Relaxed structures: Ccce AuSn4(010) on P-6m2 NbN(10-10)

1 cell of AuSn4(010) on 5 of NbN(10-10), with [001] along [1-21-6]; the film is strained by +1.0% and −1.5% in the plane and +0.4% along its normal. The learned potential PET-MAD placed the film on the substrate, for up to three pairs of terminations. DFT then relaxed up to 6 Å on each side of the interface, with the rest of the substrate held and the rest of the film rigid, and the same atoms of each slab alone.

The strained slab of Ccce AuSn4(010) alone (4 Au and 16 Sn atoms), relaxed in r2SCAN+rVV10:
20
Lattice="-5.7455 2.9481 0 -2.8728 -5.8961 0 0 0 23.04" pbc="T T F"
Au -4.802 -2.862 6.635
Sn -2.365 -2.021 7.136
Sn -4.365 2.194 7.143
Sn -5.578 -0.401 7.224
Sn -1.152 0.573 7.223
Sn -4.338 -4.31 9.997
Sn -1.92 -1.865 10.019
Sn -5.263 -1.396 10.001
Sn -4.807 2.057 10.026
Au -7.674 -1.378 11.51
Au -3.364 0.097 11.542
Sn -6.239 -3.338 13.046
Sn -3.364 -2.361 13.035
Sn -5.775 0.11 13.107
Sn -0.952 0.078 13.101
Sn -4.127 -4.808 15.901
Sn -2.941 -2.221 15.935
Sn -5.462 -0.912 15.905
Sn -6.652 -3.499 15.952
Au -6.235 1.561 16.375
